Relaxed point defects in Ti2ON2 (P1)

Each is one defect in a periodic cell, named by the atoms that it adds and removes. Nearby atoms may have rearranged, and its site needn't be the most stable one. Unless it was free, the lattice is the bulk crystal's, which may come from another functional.

Y in place of one Ti atom (N64O32Ti63Y, charge -1), relaxed in r2SCAN:
160
Lattice="10.8315 -7.7026 -0.0026 10.8535 3.8514 -6.6832 10.858 3.8615 6.6842" pbc="T T T"
O 15.815 -0.919 -5.593
N 13.276 0.773 -5.638
O 10.418 2.368 -5.395
N 14.566 3.076 -5.232
N 22.531 -3.084 -5.009
N 19.98 -1.366 -5.043
Ti 13.964 1.57 -3.971
O 16.098 1.414 -3.907
N 17.23 4.025 -3.881
N 19.819 -3.762 -3.797
N 17.097 -2.352 -3.806
N 25.212 -2.358 -3.806
O 7.976 1.489 -3.738
Ti 16.318 -0.53 -3.603
Ti 24.454 -0.509 -3.576
Ti 10.938 3.412 -3.645
N 14.301 -0.401 -3.484
N 22.445 -0.394 -3.495
O 10.116 -0.025 -3.526
O 18.265 -0.003 -3.497
N 12.084 1.727 -3.472
N 20.284 1.722 -3.473
Ti 19.061 -1.985 -3.331
Ti 16.364 5.714 -3.341
Ti 19.058 -4.741 -2.261
N 14.556 -3.195 -2.292
N 22.655 -3.186 -2.289
N 20.026 4.538 -2.296
O 17.047 -5.03 -2.233
O 14.189 2.598 -2.16
O 22.499 2.669 -2.226
Y 16.372 2.805 -2.2
Ti 16.542 -2.977 -1.97
N 12.096 -0.955 -2.028
N 20.251 -0.97 -2.027
N 28.396 -0.93 -2.032
Ti 11.222 0.78 -1.964
Ti 13.859 4.735 -1.968
O 12.807 -5.163 -1.884
Ti 19.446 0.8 -1.942
O 10.097 2.533 -1.893
O 18.454 2.544 -1.86
Ti 5.922 -1.295 -1.668
Ti 14.05 -1.29 -1.669
Ti 22.193 -1.298 -1.677
N 8.015 -1.085 -1.685
N 16.144 -1.063 -1.687
N 24.261 -1.063 -1.696
N 10.435 -2.998 -1.619
N 18.568 -2.985 -1.618
N 15.775 4.89 -1.605
Ti 14.13 -4.117 -0.584
Ti 11.422 3.595 -0.584
Ti 19.589 3.584 -0.579
O 10.674 -5.76 -0.483
O 2.006 -0.124 -0.471
O 10.134 -0.131 -0.478
O 18.281 -0.105 -0.476
O 26.407 -0.105 -0.483
O 24.258 1.948 -0.475
O 7.984 1.959 -0.491
N 14.816 -6.068 -0.409
N 12.088 1.619 -0.405
N 20.299 1.614 -0.364
N 28.391 1.635 -0.406
Ti 8.586 -5.618 -0.252
Ti 16.729 -5.602 -0.266
Ti 3.273 -1.8 -0.296
Ti 11.392 -1.804 -0.299
Ti 19.537 -1.792 -0.296
O 16.076 1.856 -0.308
Ti 16.814 5.924 -0.329
N 6.186 0.087 -0.192
N 22.458 0.074 -0.155
N 30.58 0.081 -0.161
Ti 13.963 2.067 -0.221
Ti 22.18 2.093 -0.248
N 7.853 -3.725 -0.114
N 15.99 -3.707 -0.128
N 5.148 -2.388 -0.114
N 13.271 -2.407 -0.103
N 21.417 -2.393 -0.092
N 14.294 0.046 -0.15
N 13.269 3.98 -0.093
N 21.456 3.992 -0.127
N 18.72 5.296 -0.114
Ti 16.288 -0.053 0.041
Ti 8.156 0.006 -0.02
Ti 24.421 -0.003 -0.008
N 10.567 -3.085 1.033
N 18.699 -3.053 1.042
O 13.108 -4.758 1.096
Ti 2.779 0.948 1.127
Ti 10.925 0.949 1.138
Ti 19.064 0.944 1.143
Ti 27.197 0.942 1.128
O 18.542 2.938 1.103
O 10.418 2.959 1.104
N 16.009 4.602 1.051
O 7.741 -1.474 1.274
O 15.829 -1.498 1.318
O 23.99 -1.474 1.297
Ti 5.657 -1.055 1.322
Ti 13.761 -1.104 1.338
Ti 21.916 -1.094 1.328
Ti 19.203 6.6 1.318
N 11.84 -0.785 1.441
N 19.992 -0.779 1.443
N 28.109 -0.779 1.439
Ti 11.098 -4.975 1.462
Ti 16.513 2.713 1.513
Ti 24.672 2.732 1.473
Ti 8.41 2.756 1.455
N 17.27 -5.188 1.607
Ti 8.686 -3.264 1.619
Ti 16.818 -3.27 1.614
N 22.706 2.491 1.644
Ti 14.119 4.434 1.62
Ti 22.248 4.44 1.611
N 17.15 0.735 1.722
N 9.003 0.8 1.659
N 25.258 0.775 1.681
N 14.549 2.495 1.681
Ti 11.281 -2.287 2.721
Ti 19.411 -2.269 2.732
Ti 16.714 5.424 2.718
N 14.41 0.09 2.903
N 22.557 0.096 2.899
N 11.685 1.511 2.885
N 19.814 1.502 2.894
O 13.399 -2.36 2.958
O 21.531 -2.345 2.959
Ti 8.264 -0.402 3.007
Ti 24.508 -0.435 3.034
Ti 16.37 -0.445 3.055
Ti 19.04 3.342 3.108
Ti 10.912 3.353 3.112
N 19.733 -4.229 3.188
O 15.544 -3.868 3.158
N 17.539 -2.112 3.234
N 25.677 -2.107 3.228
N 17.039 3.47 3.218
O 12.841 3.856 3.181
Ti 21.779 1.862 3.349
Ti 13.641 1.868 3.364
Ti 13.654 -0.888 4.44
Ti 21.791 -0.89 4.436
N 17.281 0.656 4.405
O 19.77 -1.182 4.464
Ti 16.664 -3.057 4.73
Ti 11.135 0.874 4.716
Ti 19.264 0.87 4.72
N 14.827 2.911 4.662
Ti 13.966 4.649 4.734
O 15.529 -1.306 4.808
Ti 8.645 2.561 5.009
N 10.738 2.789 4.998
N 13.166 0.865 5.078
Ti 16.851 -0.254 6.112
Ti 10.868 3.849 6.68

Lu in place of one Ti atom (LuN32O16Ti31, charge +1), loosely relaxed in r2SCAN:
80
Lattice="-5.418 3.8463 -6.6824 5.4135 -3.8564 -6.685 -5.44 -7.7077 -0.0018" pbc="T T T"
O -3.185 -4.767 -12.263
O -0.463 -1.506 -12.062
Ti -5.198 -4.999 -11.878
N -4.581 -6.97 -11.64
N -1.898 -6.187 -10.469
N -1.884 0.088 -10.475
O -2.91 -2.353 -10.417
Ti 0.063 -0.463 -10.341
Ti -2.695 -4.359 -10.24
N -4.693 -4.233 -10.168
O -0.771 -3.793 -10.223
N 1.23 -2.103 -10.159
Ti -2.638 1.858 -10.019
N -4.424 -7.071 -8.981
O -4.648 -1.173 -8.934
Ti -2.642 -0.9 -8.931
O -2.051 -8.951 -8.84
N 0.181 -7.027 -8.678
Ti -2.568 -6.93 -8.702
N -6.884 -4.85 -8.722
N 1.258 -4.691 -8.693
Ti -7.658 -3.073 -8.651
Ti 0.352 -3.045 -8.621
Ti -5.14 0.861 -8.638
O -0.753 -1.26 -8.548
Ti -4.925 -5.128 -8.381
N -2.832 -4.993 -8.361
N -3.125 0.855 -8.297
Ti -4.901 -8.005 -7.249
O -8.848 -3.983 -7.151
O -0.754 -3.99 -7.176
O -2.881 -1.936 -7.175
Ti -7.553 -0.295 -7.239
Ti 0.61 -5.719 -7.063
N 1.23 -2.216 -7.064
O -0.227 -9.713 -6.968
Ti -7.664 -5.633 -7.022
N -6.822 -2.254 -7.026
Ti -4.962 -1.77 -6.955
Ti -2.328 -9.485 -6.895
N -4.676 -3.801 -6.898
N -3.026 -7.544 -6.804
N -5.74 -6.256 -6.829
N 2.449 -6.256 -6.8
N 3.435 -3.789 -6.837
N -5.671 0.138 -6.825
Ti -2.715 -3.874 -6.675
Ti -5.407 3.775 -6.631
N -0.32 -6.947 -5.739
N -3.019 0.771 -5.656
Ti 0.031 -2.946 -5.567
O -0.484 -0.932 -5.618
Ti -5.279 -5.049 -5.483
Ti -8.059 -2.906 -5.538
Ti 2.885 -4.943 -5.357
O -3.258 -5.261 -5.277
N 0.976 -4.655 -5.29
N -7.165 -4.636 -5.237
Ti -2.454 -1.141 -5.207
Ti -2.187 -7.092 -5.088
N -4.448 -1.372 -5.064
Ti -4.884 0.605 -5.1
N -1.768 -9.015 -5.007
N -1.892 -3.083 -4.991
O -5.639 -6.349 -4.036
Ti 0.422 -6.121 -4.008
Ti -2.342 1.563 -4.002
N 0.823 -2.366 -3.827
Ti -2.591 -4.24 -3.553
Ti 0.062 -0.575 -3.627
N -1.418 -5.97 -3.483
N -1.981 -0.407 -3.5
O -3.486 -7.678 -3.448
Ti -5.4 -1.787 -3.409
N -4.499 -3.486 -3.251
N -1.671 -3.169 -2.269
Lu -5.309 -5.282 -2.24
O -3.243 -5.225 -1.811
Ti -2.202 -1.254 -1.683
N -0.121 -1.027 -1.702

Lu in place of one Ti atom (LuN32O16Ti31, charge +3), loosely relaxed in r2SCAN:
80
Lattice="-5.418 3.8463 -6.6824 5.4135 -3.8564 -6.685 -5.44 -7.7077 -0.0018" pbc="T T T"
O -3.145 -4.794 -12.244
O -0.458 -1.516 -12.046
Ti -5.158 -5.166 -11.901
N -4.562 -7.01 -11.694
N -1.848 0.088 -10.461
N -1.834 -6.213 -10.441
Ti -4.93 -2.177 -10.427
Ti 0.075 -0.476 -10.352
Ti -2.666 -4.351 -10.262
N -4.722 -4.16 -10.262
O -2.84 -2.337 -10.316
O -0.734 -3.834 -10.24
N 1.275 -2.11 -10.117
Ti -2.609 1.832 -10.005
N -4.514 -7.013 -9.018
O -1.88 -8.872 -8.942
Ti -2.577 -0.9 -8.9
O -4.613 -1.183 -8.847
Ti -2.672 -6.889 -8.725
N 1.202 -4.857 -8.738
N -6.886 -4.808 -8.735
Ti -7.72 -3.059 -8.588
Ti 0.374 -3.057 -8.647
O -0.735 -1.323 -8.565
Ti -5.139 0.879 -8.606
Ti -4.97 -5.085 -8.381
N -2.881 -4.95 -8.387
N -3.111 0.867 -8.302
N -0.303 -7.162 -7.643
Ti -4.915 -8.004 -7.272
O -0.155 -9.771 -7.216
O -8.823 -3.994 -7.162
Ti -7.562 -0.272 -7.222
O -0.746 -3.996 -7.14
N 1.235 -2.29 -7.082
N -6.858 -2.224 -7.054
O -2.866 -1.878 -7.135
Ti -2.272 -9.531 -6.982
N -3.08 -7.656 -6.97
Ti -7.609 -5.654 -6.982
Ti 0.622 -5.479 -6.964
N -4.702 -3.738 -6.894
Ti -4.97 -1.75 -6.913
N -5.694 -6.22 -6.783
N 2.432 -6.245 -6.751
N 3.434 -3.821 -6.83
N -5.697 0.132 -6.787
Ti -2.709 -3.808 -6.708
Ti -5.383 3.789 -6.709
N -0.079 -7.301 -6.418
O -0.422 -0.896 -5.566
N -2.997 0.787 -5.638
Ti -8.017 -2.921 -5.523
Ti 0.049 -2.912 -5.513
O -3.223 -5.162 -5.38
Ti -5.238 -4.905 -5.413
Ti 2.944 -4.964 -5.332
N 0.938 -4.705 -5.164
N -7.149 -4.642 -5.228
Ti -2.406 -1.093 -5.208
N -1.666 -9.161 -5.129
Ti -4.875 0.624 -5.068
Lu -2.346 -7.068 -5.034
N -1.872 -3.037 -4.983
N -4.416 -1.36 -5.039
Ti -2.285 1.58 -3.955
O -5.556 -6.241 -3.777
N 0.819 -2.377 -3.782
Ti -2.609 -4.231 -3.594
N -4.649 -3.738 -3.597
Ti 0.06 -0.564 -3.563
Ti -5.306 -1.906 -3.471
N -1.961 -0.372 -3.468
O -3.508 -7.754 -3.401
N -1.393 -5.881 -3.438
Ti -5.295 -5.01 -2.33
N -1.719 -3.178 -2.256
O -3.432 -5.199 -1.861
Ti -2.217 -1.296 -1.678
N -0.137 -1.1 -1.675

Lu in place of one Ti atom (LuN32O16Ti31, atomic moments summing to 0.8 μB), loosely relaxed in r2SCAN:
80
Lattice="-5.418 3.8463 -6.6824 5.4135 -3.8564 -6.685 -5.44 -7.7077 -0.0018" pbc="T T T"
O -3.171 -4.783 -12.277
O -0.448 -1.51 -12.066
Ti -5.196 -5.014 -11.878
N -4.578 -6.981 -11.659
N -1.919 -6.221 -10.482
N -1.876 0.074 -10.476
O -2.885 -2.376 -10.424
Ti -2.683 -4.374 -10.269
Ti 0.078 -0.459 -10.316
N -4.686 -4.257 -10.168
O -0.747 -3.869 -10.218
N 1.235 -2.132 -10.152
Ti -2.627 1.856 -10.014
N -4.469 -7.051 -8.972
O -2.083 -8.959 -8.859
O -4.634 -1.192 -8.92
Ti -2.633 -0.903 -8.936
Ti -2.454 -6.841 -8.653
N -6.881 -4.829 -8.709
N 1.261 -4.792 -8.718
Ti 0.365 -3.067 -8.65
Ti -7.702 -3.069 -8.639
O -0.756 -1.319 -8.57
Ti -4.935 -5.155 -8.373
N -2.862 -4.932 -8.384
N -0.495 -6.716 -8.3
N -3.113 0.851 -8.296
Ti -4.878 -7.975 -7.27
Ti -7.549 -0.279 -7.271
O -8.847 -3.978 -7.163
O -0.723 -3.984 -7.175
O -2.866 -1.917 -7.175
N -6.836 -2.251 -7.067
N 1.238 -2.239 -7.089
O -0.201 -9.69 -7.039
Ti -7.605 -5.656 -6.988
Ti 0.527 -5.646 -7.018
Ti -4.959 -1.77 -6.963
Ti -2.328 -9.496 -6.923
N -4.671 -3.782 -6.866
N -3.027 -7.586 -6.786
N -5.718 -6.258 -6.794
N 2.42 -6.275 -6.803
N 3.443 -3.806 -6.835
N -5.675 0.127 -6.81
Ti -2.701 -3.86 -6.713
Ti -5.403 3.794 -6.657
N -0.283 -6.967 -5.661
Ti -8.077 -2.919 -5.552
Ti 0.075 -2.92 -5.556
O -0.447 -0.911 -5.589
N -3.001 0.771 -5.644
O -3.134 -5.327 -5.4
Ti -5.215 -4.959 -5.4
Ti 2.9 -4.967 -5.361
N -7.146 -4.642 -5.238
N 0.978 -4.642 -5.246
Ti -2.437 -1.118 -5.22
Ti -2.175 -7.126 -5.075
N -4.42 -1.373 -5.06
Ti -4.889 0.575 -5.071
N -1.745 -9.067 -5.021
N -1.854 -3.078 -5.019
Ti 0.43 -6.147 -3.987
Ti -2.305 1.568 -3.966
O -5.607 -6.269 -3.872
N -4.489 -3.645 -3.863
N 0.831 -2.348 -3.806
Ti -2.548 -4.281 -3.668
Ti 0.06 -0.522 -3.598
O -3.45 -7.703 -3.495
N -1.421 -5.983 -3.478
N -1.964 -0.397 -3.491
Ti -5.368 -1.958 -3.335
N -1.683 -3.173 -2.298
Lu -5.342 -4.896 -2.21
Ti 0.283 -2.978 -1.966
O -3.289 -5.161 -1.877
Ti -2.207 -1.293 -1.674
N -0.117 -1.062 -1.691

Lu in place of one Ti atom (LuN32O16Ti31, charge +2, atomic moments summing to 0.7 μB), loosely relaxed in r2SCAN:
80
Lattice="-5.418 3.8463 -6.6824 5.4135 -3.8564 -6.685 -5.44 -7.7077 -0.0018" pbc="T T T"
O -3.136 -4.793 -12.24
O -0.441 -1.513 -12.05
Ti -5.18 -5.116 -11.947
N -4.576 -6.981 -11.699
N -1.841 0.064 -10.454
N -1.839 -6.223 -10.434
Ti -4.922 -2.174 -10.43
Ti -2.675 -4.358 -10.27
N -4.737 -4.161 -10.278
O -2.842 -2.352 -10.319
Ti 0.081 -0.464 -10.345
O -0.739 -3.844 -10.237
N 1.274 -2.118 -10.117
Ti -8.042 -5.864 -10.032
N -4.492 -7.017 -9.012
O -1.9 -8.895 -8.939
Ti -2.573 -0.895 -8.9
O -4.607 -1.185 -8.847
Ti -2.618 -6.885 -8.693
N 1.215 -4.861 -8.745
N -6.883 -4.806 -8.735
Ti -7.722 -3.058 -8.601
Ti 0.378 -3.067 -8.644
O -0.732 -1.333 -8.562
Ti -5.127 0.885 -8.608
Ti -4.968 -5.1 -8.384
N -2.886 -4.941 -8.389
N -3.103 0.861 -8.297
N -0.387 -7.101 -7.718
Ti -4.916 -8.007 -7.274
O -0.16 -9.746 -7.211
O -8.827 -3.993 -7.155
Ti -7.556 -0.27 -7.229
O -0.737 -4.007 -7.138
N 1.233 -2.302 -7.077
N -6.86 -2.226 -7.056
O -2.864 -1.886 -7.131
Ti -2.281 -9.532 -6.963
N -3.101 -7.674 -6.95
Ti -7.607 -5.655 -6.984
Ti 0.618 -5.531 -6.971
N -4.7 -3.745 -6.885
Ti -4.969 -1.755 -6.907
N -5.698 -6.225 -6.785
N 2.456 -6.248 -6.757
N 3.443 -3.824 -6.83
N -5.691 0.129 -6.788
Ti -2.709 -3.814 -6.707
Ti -5.382 3.804 -6.701
N -0.253 -7.232 -6.4
O -0.426 -0.903 -5.565
N -2.993 0.785 -5.636
Ti -8.026 -2.918 -5.524
Ti 0.056 -2.926 -5.516
O -3.216 -5.178 -5.382
Ti -5.234 -4.913 -5.4
Ti 2.95 -4.973 -5.334
N 0.943 -4.721 -5.167
N -7.149 -4.642 -5.227
Ti -2.406 -1.097 -5.204
N -1.695 -9.206 -5.1
Lu -2.274 -7.065 -5.069
Ti -4.865 0.62 -5.064
N -1.868 -3.044 -4.984
N -4.418 -1.362 -5.032
Ti -2.273 1.577 -3.945
O -5.561 -6.225 -3.752
N 0.825 -2.374 -3.784
Ti -2.608 -4.239 -3.596
N -4.639 -3.733 -3.63
Ti 0.074 -0.548 -3.564
Ti -5.302 -1.912 -3.451
N -1.951 -0.375 -3.47
O -3.489 -7.747 -3.414
N -1.389 -5.876 -3.418
Ti -5.305 -4.938 -2.301
N -1.706 -3.184 -2.261
O -3.439 -5.191 -1.864
Ti -2.212 -1.299 -1.672
N -0.129 -1.095 -1.676

Lu in place of one Ti atom (LuN64O32Ti63, charge -1), relaxed in r2SCAN:
160
Lattice="10.8315 -7.7026 -0.0026 10.8535 3.8514 -6.6832 10.858 3.8615 6.6842" pbc="T T T"
O 15.818 -0.913 -5.59
N 13.277 0.776 -5.639
O 10.42 2.37 -5.396
N 14.566 3.076 -5.233
N 22.532 -3.081 -5.01
N 19.981 -1.365 -5.045
Ti 13.968 1.574 -3.966
O 16.102 1.43 -3.871
N 17.217 4.02 -3.873
N 19.821 -3.76 -3.797
N 25.214 -2.354 -3.807
N 17.096 -2.349 -3.805
O 7.976 1.491 -3.738
Ti 16.318 -0.523 -3.595
Ti 24.455 -0.505 -3.576
Ti 10.94 3.414 -3.646
N 14.302 -0.397 -3.484
N 22.445 -0.391 -3.495
O 10.117 -0.022 -3.527
O 18.266 -0.005 -3.504
N 12.087 1.729 -3.471
N 20.279 1.727 -3.47
Ti 10.921 -1.996 -3.336
Ti 19.061 -1.984 -3.332
Ti 16.363 5.713 -3.34
Ti 19.06 -4.739 -2.261
N 14.556 -3.193 -2.293
N 22.658 -3.185 -2.29
N 20.02 4.534 -2.297
O 17.048 -5.029 -2.233
O 14.208 2.609 -2.172
O 22.497 2.671 -2.226
Lu 16.365 2.834 -2.214
Ti 16.543 -2.977 -1.972
N 12.097 -0.953 -2.028
N 20.249 -0.965 -2.027
N 28.395 -0.928 -2.033
Ti 11.225 0.784 -1.963
Ti 13.863 4.736 -1.968
O 12.807 -5.162 -1.885
Ti 19.432 0.804 -1.945
O 10.098 2.535 -1.892
O 18.418 2.542 -1.861
Ti 5.921 -1.293 -1.668
Ti 14.052 -1.288 -1.67
Ti 22.192 -1.295 -1.678
N 8.014 -1.083 -1.685
N 16.144 -1.066 -1.686
N 24.263 -1.061 -1.697
N 10.435 -2.995 -1.62
N 18.569 -2.984 -1.619
N 15.786 4.872 -1.605
Ti 14.13 -4.115 -0.584
Ti 11.425 3.597 -0.585
Ti 19.58 3.583 -0.585
O 10.674 -5.759 -0.484
O 2.006 -0.123 -0.473
O 10.135 -0.128 -0.478
O 18.281 -0.107 -0.476
O 26.408 -0.104 -0.484
O 7.984 1.959 -0.491
O 24.257 1.951 -0.477
N 14.816 -6.067 -0.411
N 12.094 1.623 -0.408
N 20.293 1.617 -0.373
N 28.391 1.637 -0.407
Ti 8.586 -5.617 -0.253
Ti 16.729 -5.601 -0.265
Ti 3.273 -1.799 -0.294
Ti 11.393 -1.802 -0.299
Ti 19.537 -1.789 -0.297
O 16.088 1.877 -0.343
Ti 16.816 5.923 -0.33
N 6.185 0.088 -0.188
N 14.298 0.054 -0.153
N 22.457 0.077 -0.156
N 30.581 0.083 -0.162
Ti 13.974 2.074 -0.231
Ti 22.177 2.096 -0.25
N 7.853 -3.723 -0.116
N 15.989 -3.707 -0.128
N 5.148 -2.387 -0.111
N 13.273 -2.403 -0.104
N 21.418 -2.391 -0.094
N 13.273 3.983 -0.098
N 21.451 3.992 -0.128
N 18.721 5.3 -0.113
Ti 8.155 0.007 -0.018
Ti 16.288 -0.037 0.03
Ti 24.422 0 -0.009
N 10.566 -3.081 1.034
N 18.7 -3.053 1.042
O 13.108 -4.755 1.096
Ti 2.78 0.95 1.127
Ti 19.063 0.947 1.14
Ti 27.198 0.947 1.128
Ti 10.925 0.951 1.136
O 18.545 2.942 1.102
O 10.418 2.96 1.102
N 16.007 4.611 1.051
O 7.736 -1.474 1.277
O 15.833 -1.49 1.313
O 23.99 -1.472 1.296
Ti 5.656 -1.055 1.328
Ti 13.764 -1.1 1.335
Ti 21.916 -1.091 1.327
Ti 19.203 6.604 1.319
N 11.841 -0.782 1.44
N 19.991 -0.776 1.442
N 28.111 -0.776 1.439
Ti 11.098 -4.972 1.461
Ti 16.517 2.721 1.5
Ti 24.673 2.737 1.471
Ti 8.408 2.756 1.456
N 17.27 -5.187 1.609
Ti 8.685 -3.264 1.618
Ti 16.817 -3.266 1.613
N 22.706 2.493 1.643
Ti 14.12 4.436 1.618
Ti 22.249 4.442 1.609
N 17.144 0.745 1.714
N 9 0.798 1.661
N 25.259 0.778 1.679
N 14.554 2.495 1.672
Ti 11.279 -2.283 2.722
Ti 19.411 -2.268 2.73
Ti 16.714 5.428 2.719
N 14.411 0.094 2.9
N 22.557 0.099 2.897
N 11.684 1.512 2.884
N 19.814 1.505 2.893
O 13.399 -2.356 2.956
O 21.532 -2.344 2.957
Ti 8.255 -0.405 3.01
Ti 16.369 -0.441 3.049
Ti 24.508 -0.433 3.032
Ti 19.04 3.345 3.107
Ti 10.911 3.353 3.111
N 19.734 -4.228 3.188
O 15.543 -3.863 3.156
N 17.54 -2.108 3.232
N 25.676 -2.105 3.228
N 17.039 3.471 3.213
O 12.843 3.855 3.177
Ti 13.642 1.87 3.36
Ti 13.654 -0.885 4.438
Ti 21.79 -0.887 4.434
N 17.281 0.66 4.403
O 19.77 -1.18 4.463
Ti 16.663 -3.055 4.728
Ti 11.134 0.874 4.715
Ti 19.263 0.872 4.718
N 14.827 2.911 4.661
Ti 13.966 4.65 4.733
O 15.529 -1.302 4.805
Ti 8.644 2.563 5.009
N 10.737 2.789 4.997
N 13.165 0.867 5.075
Ti 16.85 -0.252 6.11
Ti 10.869 3.851 6.68

Pd in place of one Ti atom (N32O16PdTi31, charge -2), loosely relaxed in r2SCAN:
80
Lattice="-5.418 3.8463 -6.6824 5.4135 -3.8564 -6.685 -5.44 -7.7077 -0.0018" pbc="T T T"
O -3.171 -4.769 -12.261
O -0.386 -1.522 -12.134
Ti -5.219 -5.006 -11.87
N -4.595 -6.961 -11.696
N -1.861 -0.143 -10.561
N -1.911 -6.223 -10.488
O -2.919 -2.439 -10.483
Ti -2.698 -4.383 -10.272
Ti 0.093 -0.488 -10.344
N -4.693 -4.268 -10.166
O -0.746 -3.88 -10.217
N 1.257 -2.14 -10.137
Pd -7.447 -6.023 -9.838
N -4.421 -7.09 -8.981
Ti -2.616 -0.928 -8.96
O -1.971 -8.897 -8.903
O -4.623 -1.186 -8.921
Ti -2.459 -6.868 -8.652
N 1.235 -4.821 -8.731
Ti 0.377 -3.085 -8.637
Ti -7.825 -3.035 -8.646
O -0.737 -1.331 -8.562
N -6.783 -4.559 -8.537
N -2.86 -4.95 -8.372
N -0.44 -6.857 -8.318
Ti -4.928 -5.164 -8.34
N -2.981 0.804 -8.255
Ti -4.857 -7.991 -7.278
Ti -7.553 -0.276 -7.264
O -0.199 -9.627 -7.172
O -8.888 -3.975 -7.174
O -0.735 -4.001 -7.177
O -2.883 -1.944 -7.189
N -6.9 -2.203 -7.086
N 1.263 -2.241 -7.099
Ti 0.512 -5.678 -6.993
Ti -7.595 -5.626 -7.017
Ti -4.975 -1.768 -6.955
Ti -2.277 -9.489 -6.915
N 3.447 -3.809 -6.882
N -2.999 -7.588 -6.79
N -5.7 -6.263 -6.791
N 2.386 -6.284 -6.835
N -4.689 -3.777 -6.825
N -5.695 0.114 -6.815
Ti -2.727 -3.87 -6.705
Ti -5.415 3.822 -6.691
N -0.306 -6.944 -5.638
Ti -8.083 -2.901 -5.558
Ti 0.037 -2.899 -5.55
O -0.467 -0.913 -5.638
N -3.001 0.78 -5.631
O -3.155 -5.334 -5.403
Ti -5.24 -4.956 -5.352
Ti 2.868 -5.007 -5.403
N 0.977 -4.654 -5.272
N -7.161 -4.628 -5.253
Ti -2.447 -1.113 -5.22
N -4.425 -1.375 -5.062
Ti -4.871 0.57 -5.084
N -1.726 -9.075 -5.043
Ti -2.228 -7.14 -5.027
N -1.908 -3.082 -5.015
Ti 0.396 -6.148 -3.979
Ti -2.286 1.572 -3.97
N -4.595 -3.759 -3.8
N 0.625 -2.394 -3.812
O -5.666 -6.173 -3.725
Ti -2.635 -4.285 -3.663
O -3.536 -7.534 -3.576
Ti 0.116 -0.55 -3.584
N -1.464 -5.932 -3.463
N -1.954 -0.401 -3.501
Ti -5.362 -1.997 -3.354
Ti -5.365 -4.76 -2.261
N -1.703 -3.196 -2.299
Ti 0.271 -2.97 -2.031
O -3.493 -5.102 -1.872
Ti -2.218 -1.292 -1.707
N -0.108 -1.082 -1.698

Pd in place of one Ti atom (N32O16PdTi31), loosely relaxed in r2SCAN:
80
Lattice="-5.418 3.8463 -6.6824 5.4135 -3.8564 -6.685 -5.44 -7.7077 -0.0018" pbc="T T T"
O -3.173 -4.769 -12.265
O -0.451 -1.476 -12.055
Ti -5.172 -4.977 -11.881
N -4.595 -6.944 -11.684
N -1.906 -6.207 -10.48
O -2.877 -2.349 -10.399
N -1.87 0.07 -10.416
Ti -2.667 -4.368 -10.251
Ti 0.097 -0.436 -10.307
N -4.673 -4.244 -10.173
O -0.733 -3.868 -10.211
N 1.266 -2.122 -10.136
Pd -2.66 1.874 -10.021
N -4.444 -7.059 -8.975
O -1.947 -8.9 -8.908
O -4.65 -1.203 -8.889
Ti -2.643 -0.946 -8.931
Ti -2.446 -6.851 -8.651
N -6.821 -4.773 -8.676
N 1.241 -4.822 -8.712
Ti 0.38 -3.064 -8.652
Ti -7.755 -3.078 -8.619
O -0.757 -1.348 -8.567
N -2.841 -4.936 -8.372
N -0.43 -6.861 -8.303
Ti -4.921 -5.156 -8.337
N -3.147 0.872 -8.261
Ti -4.87 -7.978 -7.262
Ti -7.569 -0.267 -7.259
O -0.188 -9.62 -7.154
O -8.855 -3.994 -7.157
O -0.726 -4.002 -7.166
O -2.879 -1.905 -7.158
N -6.884 -2.231 -7.083
N 1.253 -2.231 -7.098
Ti 0.528 -5.66 -6.988
Ti -7.596 -5.65 -6.983
Ti -2.291 -9.471 -6.94
Ti -4.98 -1.769 -6.928
N -3.016 -7.573 -6.811
N -5.703 -6.258 -6.776
N 2.42 -6.251 -6.779
N -4.681 -3.782 -6.836
N 3.45 -3.782 -6.848
N -5.715 0.123 -6.792
Ti -10.847 -3.858 -6.682
Ti -2.71 -3.87 -6.684
N -0.307 -6.931 -5.64
Ti 0.037 -2.913 -5.582
O -0.456 -0.916 -5.589
N -2.999 0.776 -5.643
Ti -8.079 -2.91 -5.541
O -3.149 -5.335 -5.391
Ti 2.897 -4.946 -5.371
Ti -5.223 -4.957 -5.346
N 0.979 -4.647 -5.251
N -7.15 -4.637 -5.236
Ti -2.462 -1.116 -5.219
N -1.748 -9.038 -5.07
Ti -2.173 -7.113 -5.076
Ti -4.886 0.585 -5.071
N -1.884 -3.083 -5.005
N -4.429 -1.362 -5.042
Ti 0.404 -6.127 -3.951
Ti -2.284 1.579 -3.96
N -4.584 -3.766 -3.783
N 0.741 -2.411 -3.816
O -5.604 -6.213 -3.732
Ti -2.628 -4.298 -3.637
Ti 0.038 -0.513 -3.566
O -3.485 -7.704 -3.477
N -1.463 -5.966 -3.454
N -1.967 -0.387 -3.49
Ti -5.346 -2 -3.333
N -1.732 -3.192 -2.283
Ti -5.344 -4.762 -2.241
Ti 0.271 -2.974 -1.966
O -3.47 -5.16 -1.879
Ti -2.22 -1.288 -1.677
N -0.132 -1.074 -1.688
